Relaxed structures: Pm-3m PbTiO3(100) on P-4m2 HgCdTe2(001) [zincblende (100)]

5 cells of PbTiO3(100) on 4 of HgCdTe2(001), with [02-1] along [010]; the film is strained by +4.9% and +4.9% in the plane and −3.0% along its normal. The learned potential PET-MAD placed the film on the substrate, for up to three pairs of terminations. DFT then relaxed up to 6 Å on each side of the interface, with the rest of the substrate held and the rest of the film rigid, and the same atoms of each slab alone.

The interface (16 Cd, 16 Hg, 75 O, 25 Pb, 32 Te and 25 Ti atoms), relaxed in r2SCAN+rVV10:
189
Lattice="0 9.2178 0 -9.2178 0 0 0 0 57.6" pbc="T T F"
Hg 0.001 0.001 7.163
Hg -4.608 4.61 7.163
Te -4.607 1.976 7.271
Te -0.002 2.632 7.281
Te -9.216 6.585 7.271
Te -4.611 7.241 7.281
Cd -6.909 2.296 8.972
Cd -2.306 2.296 8.974
Cd -6.915 6.905 8.974
Cd -2.3 6.905 8.972
Te -6.902 4.601 10.607
Te -2.317 4.601 10.606
Te -6.925 9.21 10.606
Te -2.294 9.21 10.607
Hg -4.609 0 12.254
Hg 0 0 12.254
Hg -4.609 4.609 12.254
Hg 0 4.609 12.254
Te -4.609 2.304 13.899
Te 0 2.304 13.899
Te -4.609 6.913 13.899
Te 0 6.913 13.899
Cd -6.913 2.304 15.531
Cd -2.304 2.304 15.531
Cd -6.913 6.913 15.531
Cd -2.304 6.913 15.531
Te -6.913 0 17.163
Te -2.304 0 17.163
Te -6.913 4.609 17.163
Te -2.304 4.609 17.163
Hg -4.609 0 18.809
Hg 0 0 18.809
Hg -4.609 4.609 18.809
Hg 0 4.609 18.809
Te -4.609 2.304 20.455
Te 0 2.304 20.455
Te -4.609 6.913 20.455
Te 0 6.913 20.455
Cd -6.913 2.304 22.086
Cd -2.304 2.304 22.086
Cd -6.913 6.913 22.086
Cd -2.304 6.913 22.086
Te -6.913 0 23.718
Te -2.304 0 23.718
Te -6.913 4.609 23.718
Te -2.304 4.609 23.718
Hg -4.609 0 25.364
Hg 0 0 25.364
Hg -4.609 4.609 25.364
Hg 0 4.609 25.364
Te -9.179 2.323 27.01
Te -4.631 2.292 27.015
Te -4.609 6.93 26.995
Te -0.016 6.897 26.977
Cd -2.293 2.217 28.61
Cd -2.303 6.888 28.643
Cd -6.939 6.955 28.595
Cd -6.9 2.346 28.711
Te -7.278 0.009 30.313
Te -2.584 4.529 30.258
Te -6.511 4.751 30.35
Te -1.979 9.161 30.303
Hg -9.158 4.612 30.682
Hg -4.626 9.107 30.716
O -3.091 2.596 33.238
O -9.048 4.32 33.158
O -4.962 6.444 33.219
O -7.701 7.189 33.179
O -0.117 1.371 33.276
Ti -6.548 5.74 33.33
Ti -8.187 0.006 33.401
O -6.598 0.857 33.448
O -5.835 3.541 33.385
Ti -1.624 3.934 33.45
O -3.99 9.103 33.358
Ti -4.877 2.01 33.54
O -2.401 5.51 33.494
Ti -3.127 7.474 33.543
O -1.411 8.034 33.513
Pb -1.908 0.963 34.776
Pb -7.864 3.025 34.771
Pb -0.164 6.642 34.981
O -6.838 5.412 35.128
O -1.375 3.502 35.221
O -8.489 8.918 35.218
O -4.838 1.719 35.298
O -3.319 7.238 35.337
Pb -5.664 8.557 35.404
Pb -4.044 4.843 35.472
O -0.294 1.695 37.127
O -8.693 4.483 37.14
O -2.215 5.389 37.137
O -1.264 8.187 37.124
Ti -8.541 0.178 37.156
O -6.79 0.75 37.159
Ti -4.832 2.079 37.22
O -5.857 3.577 37.17
Ti -1.185 3.846 37.158
Ti -6.795 5.659 37.164
O -5.05 6.279 37.157
O -7.726 7.197 37.199
Ti -2.953 7.588 37.211
O -4.017 9.089 37.216
O -3.15 2.733 37.26
Pb -2.052 1.21 39.061
O -4.984 1.658 39.061
Pb -7.582 3.054 39.061
O -1.297 3.502 39.061
Pb -3.895 4.898 39.061
O -6.827 5.345 39.061
Pb -0.208 6.741 39.061
O -3.14 7.189 39.061
Pb -5.739 8.585 39.061
O -8.671 9.032 39.061
Ti -8.547 0.178 40.963
O -6.823 0.8 40.965
O -0.347 1.708 40.965
Ti -4.86 2.021 40.963
O -3.136 2.643 40.965
O -5.878 3.552 40.965
Ti -1.173 3.865 40.963
O -8.667 4.487 40.965
O -2.191 5.395 40.965
Ti -6.704 5.708 40.963
O -4.98 6.33 40.965
O -7.721 7.239 40.965
Ti -3.017 7.552 40.963
O -1.292 8.174 40.965
O -4.034 9.082 40.965
Pb -2.052 1.21 42.871
O -4.984 1.658 42.871
Pb -7.582 3.054 42.871
O -1.297 3.502 42.871
Pb -3.895 4.898 42.871
O -6.827 5.345 42.871
Pb -0.208 6.741 42.871
O -3.14 7.189 42.871
Pb -5.739 8.585 42.871
O -8.671 9.032 42.871
Ti -8.547 0.178 44.773
O -6.823 0.8 44.775
O -0.347 1.708 44.775
Ti -4.86 2.021 44.773
O -3.136 2.643 44.775
O -5.878 3.552 44.775
Ti -1.173 3.865 44.773
O -8.667 4.487 44.775
O -2.191 5.395 44.775
Ti -6.704 5.708 44.773
O -4.98 6.33 44.775
O -7.721 7.239 44.775
Ti -3.017 7.552 44.773
O -1.292 8.174 44.775
O -4.034 9.082 44.775
Pb -2.034 1.25 46.631
Pb -7.565 3.093 46.631
Pb -3.878 4.937 46.631
Pb -0.191 6.78 46.631
Pb -5.722 8.624 46.631
O -4.994 1.642 46.663
O -1.307 3.486 46.663
O -6.837 5.329 46.663
O -3.15 7.173 46.663
O -8.681 9.016 46.663
Ti -8.55 0.171 48.629
O -6.788 0.743 48.602
O -0.405 1.689 48.6
Ti -4.862 2.014 48.629
O -3.1 2.587 48.602
O -5.936 3.533 48.6
Ti -1.175 3.858 48.629
O -8.631 4.43 48.602
O -2.248 5.377 48.6
Ti -6.706 5.701 48.629
O -4.944 6.274 48.602
O -7.779 7.22 48.6
Ti -3.019 7.545 48.629
O -1.257 8.117 48.602
O -4.092 9.064 48.6
Pb -1.994 1.374 50.353
O -4.992 1.648 50.43
Pb -7.525 3.218 50.353
O -1.304 3.492 50.43
Pb -3.838 5.061 50.353
O -6.835 5.335 50.43
Pb -0.151 6.905 50.353
O -3.148 7.179 50.43
Pb -5.682 8.748 50.353
O -8.679 9.023 50.43

The strained slab of Pm-3m PbTiO3(100) alone (75 O, 25 Pb and 25 Ti atoms), relaxed in r2SCAN+rVV10:
125
Lattice="0 9.2178 0 -9.2178 0 0 0 0 30.72" pbc="T T F"
O -0.343 1.655 6.746
O -4.993 6.293 6.738
O -1.695 7.975 6.742
O -1.951 4.978 6.804
O -7.778 7.318 6.837
O -6.84 0.892 6.895
O -8.413 4.519 6.865
O -4.276 9.166 6.869
Ti -8.409 0.164 6.99
Ti -0.782 3.631 7.013
Ti -6.797 5.769 7.047
Ti -3.462 7.612 6.996
Ti -4.944 1.878 7.114
O -3.235 2.477 7.076
O -5.766 3.523 7.065
Pb -3.82 4.597 8.244
Pb -0.587 6.657 8.26
Pb -2.009 1.096 8.566
O -8.723 9.11 8.743
O -1.059 3.408 8.806
O -6.777 5.503 8.806
O -3.28 7.247 8.788
O -5.07 1.603 8.917
Pb -7.411 3.028 8.907
Pb -5.835 8.492 9.091
O -6.886 0.747 10.722
O -3.094 2.651 10.698
O -5.846 3.549 10.721
Ti -1.143 3.886 10.743
O -2.128 5.402 10.714
Ti -3.019 7.515 10.737
O -1.336 8.181 10.722
Ti -8.631 0.143 10.758
O -0.349 1.676 10.794
Ti -4.777 2.044 10.783
O -8.62 4.459 10.764
Ti -6.713 5.765 10.784
O -5.023 6.404 10.822
O -7.703 7.278 10.774
O -4.072 9.059 10.75
Pb -2.052 1.211 12.637
O -4.984 1.659 12.637
Pb -7.583 3.055 12.637
O -1.297 3.502 12.637
Pb -3.896 4.898 12.637
O -6.828 5.346 12.637
Pb -0.208 6.742 12.637
O -3.141 7.189 12.637
Pb -5.739 8.585 12.637
O -8.671 9.033 12.637
Ti -8.548 0.178 14.54
O -6.824 0.8 14.542
O -0.347 1.709 14.542
Ti -4.861 2.022 14.54
O -3.136 2.644 14.542
O -5.878 3.552 14.542
Ti -1.173 3.866 14.54
O -8.667 4.487 14.542
O -2.191 5.396 14.542
Ti -6.704 5.709 14.54
O -4.98 6.331 14.542
O -7.722 7.239 14.542
Ti -3.017 7.553 14.54
O -1.293 8.175 14.542
O -4.035 9.083 14.542
Pb -2.052 1.211 16.447
O -4.984 1.659 16.447
Pb -7.583 3.055 16.447
O -1.297 3.502 16.447
Pb -3.896 4.898 16.447
O -6.828 5.346 16.447
Pb -0.208 6.742 16.447
O -3.141 7.189 16.447
Pb -5.739 8.585 16.447
O -8.671 9.033 16.447
Ti -8.548 0.178 18.35
Ti -4.861 2.022 18.35
Ti -1.173 3.866 18.35
Ti -6.704 5.709 18.35
Ti -3.017 7.553 18.35
O -6.824 0.8 18.352
O -0.347 1.709 18.352
O -3.136 2.644 18.352
O -5.878 3.552 18.352
O -8.667 4.487 18.352
O -2.191 5.396 18.352
O -4.98 6.331 18.352
O -7.722 7.239 18.352
O -1.293 8.175 18.352
O -4.035 9.083 18.352
Pb -2.035 1.25 20.207
O -4.994 1.643 20.239
Pb -7.566 3.094 20.207
O -1.307 3.486 20.239
Pb -3.878 4.937 20.207
O -6.838 5.33 20.239
Pb -0.191 6.781 20.207
O -3.151 7.173 20.239
Pb -5.722 8.624 20.207
O -8.681 9.017 20.239
Ti -8.55 0.171 22.206
O -6.788 0.744 22.179
O -0.405 1.69 22.177
Ti -4.863 2.015 22.206
O -3.101 2.587 22.179
O -5.936 3.534 22.177
Ti -1.176 3.858 22.206
O -8.632 4.431 22.179
O -2.249 5.377 22.177
Ti -6.706 5.702 22.206
O -4.944 6.274 22.179
O -7.779 7.221 22.177
Ti -3.019 7.545 22.206
O -1.257 8.118 22.179
O -4.092 9.064 22.177
Pb -1.995 1.375 23.93
Pb -7.526 3.218 23.93
Pb -3.838 5.062 23.93
Pb -0.151 6.905 23.93
Pb -5.682 8.749 23.93
O -4.992 1.649 24.007
O -1.305 3.493 24.007
O -6.836 5.336 24.007
O -3.148 7.18 24.007
O -8.679 9.023 24.007

The interface (16 Cd, 16 Hg, 75 O, 25 Pb, 32 Te and 25 Ti atoms), relaxed in r2SCAN+rVV10:
189
Lattice="0 9.2178 0 -9.2178 0 0 0 0 57.6" pbc="T T F"
Hg 0.001 0.001 7.011
Hg -4.608 4.61 7.011
Te -4.607 1.976 7.118
Te -0.002 2.632 7.129
Te -9.216 6.585 7.118
Te -4.611 7.241 7.129
Cd -6.909 2.296 8.819
Cd -2.306 2.296 8.822
Cd -6.915 6.905 8.822
Cd -2.3 6.905 8.819
Te -6.902 4.601 10.454
Te -2.317 4.601 10.453
Te -6.925 9.21 10.453
Te -2.294 9.21 10.454
Hg -4.609 0 12.101
Hg 0 0 12.101
Hg -4.609 4.609 12.101
Hg 0 4.609 12.101
Te -4.609 2.304 13.747
Te 0 2.304 13.747
Te -4.609 6.913 13.747
Te 0 6.913 13.747
Cd -6.913 2.304 15.379
Cd -2.304 2.304 15.379
Cd -6.913 6.913 15.379
Cd -2.304 6.913 15.379
Te -6.913 0 17.01
Te -2.304 0 17.01
Te -6.913 4.609 17.01
Te -2.304 4.609 17.01
Hg -4.609 0 18.656
Hg 0 0 18.656
Hg -4.609 4.609 18.656
Hg 0 4.609 18.656
Te -4.609 2.304 20.302
Te 0 2.304 20.302
Te -4.609 6.913 20.302
Te 0 6.913 20.302
Cd -6.913 2.304 21.934
Cd -2.304 2.304 21.934
Cd -6.913 6.913 21.934
Cd -2.304 6.913 21.934
Te -6.913 0 23.566
Te -2.304 0 23.566
Te -6.913 4.609 23.566
Te -2.304 4.609 23.566
Hg -4.609 0 25.211
Hg 0 0 25.211
Hg -4.609 4.609 25.211
Hg 0 4.609 25.211
Te -0.012 2.322 26.835
Te -9.217 6.893 26.841
Te -4.596 2.293 26.866
Te -4.616 6.922 26.872
Cd -6.937 2.283 28.461
Cd -2.279 2.357 28.51
Cd -6.942 6.866 28.506
Cd -2.285 6.893 28.49
Te -6.612 4.562 30.164
Te -2.625 4.623 30.225
Te -7.248 9.211 30.157
Te -1.941 9.216 30.153
Hg -4.591 0.033 30.295
Hg -0.009 4.529 30.846
O -9.015 4.357 33.412
O -1.734 0.68 33.517
O -5.374 2.463 33.492
O -3.617 6.281 33.498
Pb -1.494 6.965 33.512
O -7.202 7.882 33.526
Pb -8.806 1.355 33.557
Pb -3.241 3.125 33.553
Pb -6.824 5.084 33.605
Pb -5.105 8.645 33.598
Ti -0.199 4.253 35.249
Ti -2.072 0.524 35.32
O -6.345 0.577 35.315
Ti -5.756 2.341 35.284
O -0.777 2.484 35.291
O -7.272 3.412 35.326
O -4.479 4.287 35.314
O -1.736 5.288 35.251
Ti -3.898 6.039 35.31
Ti -7.619 7.871 35.316
O -2.635 7.979 35.34
O -9.123 8.964 35.297
O -3.597 1.578 35.364
O -8.206 6.111 35.373
O -5.428 7.098 35.396
O -9.097 4.322 37.243
O -1.683 0.662 37.26
Pb -8.672 1.419 37.286
O -5.392 2.487 37.259
Pb -3.149 3.229 37.291
Pb -6.838 5.051 37.292
O -3.515 6.156 37.261
Pb -1.284 6.904 37.296
O -7.24 8.024 37.263
Pb -4.997 8.762 37.295
Ti -2.071 0.516 39.147
O -6.38 0.635 39.149
O -3.602 1.533 39.149
Ti -5.758 2.36 39.147
O -0.85 2.479 39.149
O -7.289 3.377 39.149
Ti -0.228 4.203 39.147
O -4.537 4.322 39.149
O -1.758 5.221 39.149
Ti -3.915 6.047 39.147
O -8.224 6.166 39.149
O -5.445 7.064 39.149
Ti -7.602 7.89 39.147
O -2.693 8.01 39.149
O -9.132 8.908 39.149
O -1.708 0.639 41.054
Pb -8.635 1.394 41.054
O -5.395 2.483 41.054
Pb -3.104 3.238 41.054
O -9.082 4.327 41.054
Pb -6.791 5.082 41.054
O -3.552 6.17 41.054
Pb -1.26 6.925 41.054
O -7.239 8.014 41.054
Pb -4.948 8.769 41.054
Ti -2.071 0.516 42.957
O -6.38 0.635 42.959
O -3.602 1.533 42.959
Ti -5.758 2.36 42.957
O -0.85 2.479 42.959
O -7.289 3.377 42.959
Ti -0.228 4.203 42.957
O -4.537 4.322 42.959
O -1.758 5.221 42.959
Ti -3.915 6.047 42.957
O -8.224 6.166 42.959
O -5.445 7.064 42.959
Ti -7.602 7.89 42.957
O -2.693 8.01 42.959
O -9.132 8.908 42.959
O -1.708 0.639 44.865
Pb -8.635 1.394 44.865
O -5.395 2.483 44.865
Pb -3.104 3.238 44.865
O -9.082 4.327 44.865
Pb -6.791 5.082 44.865
O -3.552 6.17 44.865
Pb -1.26 6.925 44.865
O -7.239 8.014 44.865
Pb -4.948 8.769 44.865
Ti -2.087 0.512 46.731
O -3.597 1.524 46.749
Ti -5.774 2.355 46.731
O -7.284 3.367 46.749
Ti -0.244 4.199 46.731
O -1.753 5.211 46.749
Ti -3.931 6.042 46.731
O -5.441 7.054 46.749
Ti -7.618 7.886 46.731
O -9.128 8.898 46.749
O -6.378 0.641 46.75
O -0.847 2.485 46.75
O -4.534 4.328 46.75
O -8.222 6.172 46.75
O -2.691 8.015 46.75
O -1.722 0.633 48.669
O -5.409 2.477 48.669
O -9.096 4.321 48.669
O -3.565 6.164 48.669
O -7.252 8.008 48.669
Pb -8.589 1.412 48.836
Pb -3.058 3.256 48.836
Pb -6.746 5.099 48.836
Pb -1.215 6.943 48.836
Pb -4.902 8.787 48.836
Ti -2.063 0.52 50.448
Ti -5.75 2.364 50.448
Ti -0.22 4.207 50.448
Ti -3.907 6.051 50.448
Ti -7.594 7.895 50.448
O -6.372 0.663 50.567
O -3.58 1.505 50.567
O -0.841 2.506 50.567
O -7.268 3.349 50.567
O -4.528 4.35 50.567
O -1.737 5.192 50.567
O -8.216 6.194 50.567
O -5.424 7.036 50.567
O -2.685 8.037 50.567
O -9.111 8.88 50.567

The strained slab of Pm-3m PbTiO3(100) alone (75 O, 25 Pb and 25 Ti atoms), relaxed in r2SCAN+rVV10:
125
Lattice="0 9.2178 0 -9.2178 0 0 0 0 30.24" pbc="T T F"
O -1.705 0.636 6.583
O -5.392 2.48 6.583
O -9.079 4.324 6.583
O -3.548 6.168 6.583
O -7.235 8.011 6.583
Pb -8.806 1.342 6.656
Pb -3.275 3.186 6.655
Pb -6.962 5.029 6.655
Pb -1.431 6.872 6.655
Pb -5.119 8.716 6.655
Ti -2.063 0.517 8.382
O -6.321 0.593 8.411
O -3.581 1.59 8.412
Ti -5.75 2.36 8.382
O -0.791 2.436 8.412
O -7.268 3.434 8.412
Ti -0.22 4.204 8.382
O -4.478 4.28 8.411
O -1.737 5.277 8.412
Ti -3.907 6.047 8.382
O -8.165 6.123 8.411
O -5.424 7.121 8.412
Ti -7.594 7.891 8.382
O -2.634 7.967 8.411
O -9.111 8.964 8.412
O -1.695 0.64 10.348
O -5.382 2.484 10.348
O -9.069 4.327 10.348
O -3.539 6.171 10.348
O -7.226 8.015 10.348
Pb -8.676 1.383 10.389
Pb -3.145 3.226 10.389
Pb -6.832 5.07 10.389
Pb -1.302 6.913 10.389
Pb -4.989 8.757 10.389
Ti -2.069 0.513 12.239
O -6.378 0.632 12.24
O -3.599 1.53 12.24
Ti -5.756 2.357 12.239
O -0.848 2.476 12.24
O -7.287 3.374 12.24
Ti -0.226 4.2 12.239
O -4.535 4.32 12.24
O -1.756 5.218 12.24
Ti -3.913 6.044 12.239
O -8.222 6.163 12.24
O -5.443 7.061 12.24
Ti -7.6 7.887 12.239
O -2.691 8.007 12.24
O -9.13 8.905 12.24
O -1.706 0.636 14.146
Pb -8.633 1.391 14.146
O -5.393 2.48 14.146
Pb -3.102 3.235 14.146
O -9.08 4.324 14.146
Pb -6.789 5.079 14.146
O -3.55 6.167 14.146
Pb -1.258 6.922 14.146
O -7.237 8.011 14.146
Pb -4.946 8.766 14.146
Ti -2.069 0.513 16.049
Ti -5.756 2.357 16.049
Ti -0.226 4.2 16.049
Ti -3.913 6.044 16.049
Ti -7.6 7.887 16.049
O -6.378 0.632 16.05
O -3.599 1.53 16.05
O -0.848 2.476 16.05
O -7.287 3.374 16.05
O -4.535 4.32 16.05
O -1.756 5.218 16.05
O -8.222 6.163 16.05
O -5.443 7.061 16.05
O -2.691 8.007 16.05
O -9.13 8.905 16.05
O -1.706 0.636 17.956
Pb -8.633 1.391 17.956
O -5.393 2.48 17.956
Pb -3.102 3.235 17.956
O -9.08 4.324 17.956
Pb -6.789 5.079 17.956
O -3.55 6.167 17.956
Pb -1.258 6.922 17.956
O -7.237 8.011 17.956
Pb -4.946 8.766 17.956
Ti -2.085 0.509 19.822
O -6.376 0.638 19.842
O -3.595 1.521 19.841
Ti -5.772 2.352 19.822
O -0.845 2.482 19.842
O -7.282 3.364 19.841
Ti -0.242 4.196 19.822
O -4.532 4.325 19.842
O -1.751 5.208 19.841
Ti -3.929 6.039 19.822
O -8.219 6.169 19.842
O -5.438 7.051 19.841
Ti -7.616 7.883 19.822
O -2.689 8.012 19.842
O -9.126 8.895 19.841
O -1.719 0.631 21.761
O -5.407 2.474 21.761
O -9.094 4.318 21.761
O -3.563 6.161 21.761
O -7.25 8.005 21.761
Pb -8.587 1.409 21.927
Pb -3.056 3.253 21.927
Pb -6.744 5.096 21.927
Pb -1.213 6.94 21.927
Pb -4.9 8.784 21.927
Ti -2.061 0.517 23.539
Ti -5.748 2.361 23.539
Ti -0.218 4.205 23.539
Ti -3.905 6.048 23.539
Ti -7.592 7.892 23.539
O -6.37 0.66 23.658
O -3.578 1.502 23.658
O -0.839 2.503 23.658
O -7.266 3.346 23.658
O -4.526 4.347 23.658
O -1.735 5.189 23.658
O -8.213 6.191 23.658
O -5.422 7.033 23.658
O -2.683 8.034 23.658
O -9.109 8.877 23.658
